Relaxed structures from a DFT study of these cases:
- P in place of one Ni atom in the top plane of the ferromagnetic Ni(100) surface
- P in place of one Ni atom 1.7 Å below the ferromagnetic Ni(100) surface
- P in place of one Ni atom 3.4 Å below the ferromagnetic Ni(100) surface
- P in place of one Ni atom 5.2 Å below the ferromagnetic Ni(100) surface

They can include metastable forms, forms that only their symmetry keeps from distorting, and reference structures, such as a clean host or a free molecule. Many lattices were held, and may come from another functional. Learned potentials proposed many of the starting structures, and made any amorphous part.

A slab (62 Ni and 1 P atoms, net moment 36.4 μB), relaxed in rev-vdW-DF2 with the first 18 atoms held:
63
Lattice="7.4071 0 0 0 7.4071 0 0 0 24" pbc="T T F"
Ni 0 0 5.5
Ni 2.469 0 5.5
Ni 4.938 0 5.5
Ni 0 2.469 5.5
Ni 2.469 2.469 5.5
Ni 4.938 2.469 5.5
Ni 0 4.938 5.5
Ni 2.469 4.938 5.5
Ni 4.938 4.938 5.5
Ni 1.234 1.234 7.246
Ni 3.704 1.234 7.246
Ni 6.173 1.234 7.246
Ni 1.234 3.704 7.246
Ni 3.704 3.704 7.246
Ni 6.173 3.704 7.246
Ni 1.234 6.173 7.246
Ni 3.704 6.173 7.246
Ni 6.173 6.173 7.246
Ni 0 0 9
Ni 2.469 0 9
Ni 4.938 0 9.001
Ni 0.001 2.469 8.999
Ni 2.468 2.47 8.999
Ni 4.938 2.469 9
Ni 0.001 4.938 8.999
Ni 2.468 4.937 8.999
Ni 4.938 4.938 9
Ni 1.235 1.235 10.748
Ni 3.701 1.237 10.748
Ni 6.175 1.237 10.748
Ni 1.235 3.704 10.749
Ni 3.703 3.704 10.748
Ni 6.173 3.704 10.748
Ni 1.235 6.172 10.748
Ni 3.701 6.17 10.748
Ni 6.175 6.17 10.748
Ni 0.008 0 12.496
Ni 2.462 0 12.496
Ni 4.939 0 12.475
Ni 0.003 2.472 12.499
Ni 2.466 2.472 12.498
Ni 4.939 2.477 12.496
Ni 0.003 4.935 12.499
Ni 2.466 4.935 12.498
Ni 4.939 4.931 12.496
Ni 3.703 1.236 14.235
Ni 6.174 1.236 14.235
Ni 1.235 3.704 14.244
Ni 3.703 6.172 14.235
Ni 6.174 6.172 14.235
Ni 1.236 1.22 14.273
Ni 3.719 3.704 14.273
Ni 6.158 3.704 14.273
Ni 1.236 6.187 14.273
P 4.939 0.001 15.824
Ni 0.017 2.484 15.947
Ni 2.454 2.485 15.947
Ni 0.016 4.923 15.947
Ni 2.454 4.923 15.948
Ni 2.549 0 15.978
Ni 7.33 0 15.977
Ni 4.939 2.391 15.978
Ni 4.939 5.018 15.978

A slab (62 Ni and 1 P atoms, net moment 35.8 μB), relaxed in rev-vdW-DF2 with the first 18 atoms held:
63
Lattice="7.4071 0 0 0 7.4071 0 0 0 24" pbc="T T F"
Ni 0 0 5.5
Ni 2.469 0 5.5
Ni 4.938 0 5.5
Ni 0 2.469 5.5
Ni 2.469 2.469 5.5
Ni 4.938 2.469 5.5
Ni 0 4.938 5.5
Ni 2.469 4.938 5.5
Ni 4.938 4.938 5.5
Ni 1.234 1.234 7.246
Ni 3.704 1.234 7.246
Ni 6.173 1.234 7.246
Ni 1.234 3.704 7.246
Ni 3.704 3.704 7.246
Ni 6.173 3.704 7.246
Ni 1.234 6.173 7.246
Ni 3.704 6.173 7.246
Ni 6.173 6.173 7.246
Ni 0.001 0.001 9
Ni 2.468 0 8.999
Ni 4.936 0.002 8.999
Ni 0 2.468 8.999
Ni 2.469 2.469 8.995
Ni 4.938 2.47 8.999
Ni 0.002 4.936 8.999
Ni 2.47 4.938 8.999
Ni 4.937 4.937 9
Ni 1.238 1.238 10.747
Ni 3.705 1.232 10.747
Ni 6.173 1.237 10.748
Ni 1.232 3.705 10.747
Ni 3.7 3.7 10.747
Ni 6.172 3.701 10.747
Ni 1.237 6.173 10.747
Ni 3.701 6.172 10.748
Ni 6.172 6.172 10.731
Ni 0.02 0.02 12.498
Ni 2.469 2.469 12.49
Ni 4.94 2.451 12.498
Ni 7.404 2.486 12.498
Ni 2.451 4.94 12.498
Ni 4.917 4.918 12.498
Ni 7.392 4.952 12.51
Ni 2.486 7.404 12.499
Ni 4.952 7.392 12.51
P 6.173 6.172 14.033
Ni 3.751 1.186 14.26
Ni 6.251 1.23 14.273
Ni 1.29 1.29 14.257
Ni 3.647 3.647 14.257
Ni 6.093 3.708 14.273
Ni 1.186 3.751 14.259
Ni 3.707 6.093 14.273
Ni 1.229 6.251 14.273
Ni 7.104 5.239 15.839
Ni 5.239 7.105 15.838
Ni 4.948 2.301 15.969
Ni 2.469 2.469 15.961
Ni 7.397 2.636 15.969
Ni 2.299 4.948 15.969
Ni 2.636 7.397 15.969
Ni 0.223 0.224 16.075
Ni 4.712 4.713 16.076

A slab (62 Ni and 1 P atoms, net moment 36 μB), relaxed in rev-vdW-DF2 with the first 18 atoms held:
63
Lattice="7.4071 0 0 0 7.4071 0 0 0 24" pbc="T T F"
Ni 0 0 5.5
Ni 2.469 0 5.5
Ni 4.938 0 5.5
Ni 0 2.469 5.5
Ni 2.469 2.469 5.5
Ni 4.938 2.469 5.5
Ni 0 4.938 5.5
Ni 2.469 4.938 5.5
Ni 4.938 4.938 5.5
Ni 1.234 1.234 7.246
Ni 3.704 1.234 7.246
Ni 6.173 1.234 7.246
Ni 1.234 3.704 7.246
Ni 3.704 3.704 7.246
Ni 6.173 3.704 7.246
Ni 1.234 6.173 7.246
Ni 3.704 6.173 7.246
Ni 6.173 6.173 7.246
Ni 0.001 0.001 8.998
Ni 4.937 0.001 8.998
Ni 2.469 2.469 9.003
Ni 4.939 2.469 9
Ni 7.406 2.469 8.999
Ni 0.001 4.937 8.998
Ni 2.469 4.939 9
Ni 4.937 4.937 8.998
Ni 2.469 7.406 9
Ni 1.232 1.231 10.747
Ni 3.707 1.231 10.747
Ni 6.172 1.232 10.749
Ni 1.231 3.707 10.747
Ni 3.707 3.707 10.747
Ni 6.173 3.707 10.749
Ni 1.232 6.172 10.749
Ni 3.707 6.173 10.749
Ni 6.172 6.172 10.737
Ni 2.469 0 12.486
Ni 0 2.469 12.486
Ni 2.469 2.469 12.482
Ni 4.938 2.469 12.486
Ni 2.469 4.938 12.486
Ni 4.947 4.947 12.514
Ni 7.398 4.947 12.514
Ni 4.947 7.398 12.515
Ni 7.398 7.398 12.514
Ni 1.244 1.244 14.248
Ni 3.694 1.244 14.248
Ni 6.173 1.24 14.238
Ni 1.244 3.694 14.248
Ni 3.694 3.694 14.248
Ni 6.172 3.698 14.238
Ni 1.24 6.173 14.238
Ni 3.698 6.172 14.238
P 6.174 6.173 14.287
Ni 2.469 2.469 15.948
Ni 4.941 2.469 15.939
Ni 7.404 2.469 15.939
Ni 2.469 4.941 15.939
Ni 4.95 4.95 15.9
Ni 7.395 4.95 15.901
Ni 2.469 7.404 15.939
Ni 4.95 7.395 15.9
Ni 7.396 7.396 15.902

A slab (62 Ni and 1 P atoms, net moment 36.3 μB), relaxed in rev-vdW-DF2 with the first 18 atoms held:
63
Lattice="7.4071 0 0 0 7.4071 0 0 0 24" pbc="T T F"
Ni 0 0 5.5
Ni 2.469 0 5.5
Ni 4.938 0 5.5
Ni 0 2.469 5.5
Ni 2.469 2.469 5.5
Ni 4.938 2.469 5.5
Ni 0 4.938 5.5
Ni 2.469 4.938 5.5
Ni 4.938 4.938 5.5
Ni 1.234 1.234 7.246
Ni 3.704 1.234 7.246
Ni 6.173 1.234 7.246
Ni 1.234 3.704 7.246
Ni 3.704 3.704 7.246
Ni 6.173 3.704 7.246
Ni 1.234 6.173 7.246
Ni 3.704 6.173 7.246
Ni 6.173 6.173 7.246
Ni 0 0 8.983
Ni 2.471 0 8.999
Ni 4.936 0 8.999
Ni 0 2.471 8.999
Ni 2.468 2.468 9
Ni 4.939 2.468 9
Ni 0 4.936 8.999
Ni 2.468 4.939 9
Ni 4.939 4.939 9
Ni 3.703 1.231 10.748
Ni 1.231 3.703 10.748
Ni 3.703 3.703 10.74
Ni 6.176 3.703 10.748
Ni 3.703 6.176 10.748
Ni 1.228 1.228 10.75
Ni 6.179 1.228 10.75
Ni 1.228 6.179 10.75
Ni 6.179 6.179 10.75
P 0 0 12.468
Ni 2.447 0 12.494
Ni 4.96 0 12.494
Ni 0 2.447 12.494
Ni 2.476 2.476 12.495
Ni 4.931 2.476 12.495
Ni 2.476 4.931 12.495
Ni 4.931 4.931 12.495
Ni 0 4.96 12.494
Ni 1.225 1.225 14.249
Ni 3.703 1.231 14.247
Ni 6.182 1.225 14.249
Ni 1.231 3.704 14.247
Ni 6.176 3.704 14.247
Ni 1.225 6.182 14.248
Ni 3.703 6.176 14.247
Ni 6.182 6.182 14.249
Ni 3.703 3.704 14.257
Ni 2.474 0 15.94
Ni 4.933 0 15.94
Ni 0 2.474 15.94
Ni 2.468 2.468 15.937
Ni 4.939 2.468 15.937
Ni 0 4.933 15.94
Ni 2.468 4.939 15.937
Ni 4.939 4.939 15.937
Ni 0 0 15.962

A slab (62 Ni and 1 P atoms, net moment 36.1 μB), relaxed in rev-vdW-DF2 with the first 18 atoms held:
63
Lattice="7.4071 0 0 0 7.4071 0 0 0 24" pbc="T T F"
Ni 0 0 5.5
Ni 2.469 0 5.5
Ni 4.938 0 5.5
Ni 0 2.469 5.5
Ni 2.469 2.469 5.5
Ni 4.938 2.469 5.5
Ni 0 4.938 5.5
Ni 2.469 4.938 5.5
Ni 4.938 4.938 5.5
Ni 1.234 1.234 7.246
Ni 3.704 1.234 7.246
Ni 6.173 1.234 7.246
Ni 1.234 3.704 7.246
Ni 3.704 3.704 7.246
Ni 6.173 3.704 7.246
Ni 1.234 6.173 7.246
Ni 3.704 6.173 7.246
Ni 6.173 6.173 7.246
Ni 0.003 2.469 8.998
Ni 2.466 2.469 8.998
Ni 4.938 2.469 8.991
Ni 0.006 4.944 9.007
Ni 2.463 4.944 9.008
Ni 4.938 4.941 8.998
Ni 0.006 7.401 9.008
Ni 2.463 7.401 9.007
Ni 4.938 7.404 8.998
Ni 1.234 1.218 10.745
Ni 3.712 1.242 10.745
Ni 6.164 1.243 10.745
Ni 1.234 3.72 10.745
Ni 3.712 3.695 10.745
Ni 6.165 3.695 10.745
P 1.235 6.172 10.747
Ni 3.687 6.173 10.745
Ni 6.189 6.173 10.745
Ni 0.003 2.469 12.491
Ni 2.465 2.469 12.491
Ni 4.938 2.469 12.5
Ni 0.007 4.945 12.483
Ni 2.461 4.946 12.482
Ni 4.938 4.942 12.491
Ni 0.007 7.4 12.483
Ni 2.462 7.4 12.483
Ni 4.938 7.404 12.491
Ni 1.235 1.234 14.248
Ni 3.701 1.232 14.247
Ni 6.175 1.232 14.247
Ni 1.235 3.704 14.248
Ni 3.701 3.707 14.247
Ni 6.175 3.706 14.247
Ni 3.703 6.172 14.248
Ni 6.173 6.172 14.248
Ni 1.235 6.172 14.265
Ni 2.472 0.003 15.941
Ni 4.938 0 15.938
Ni 7.404 0.003 15.94
Ni 0 2.469 15.938
Ni 2.469 2.469 15.939
Ni 4.938 2.47 15.928
Ni 2.472 4.935 15.941
Ni 4.938 4.938 15.939
Ni 7.404 4.935 15.941
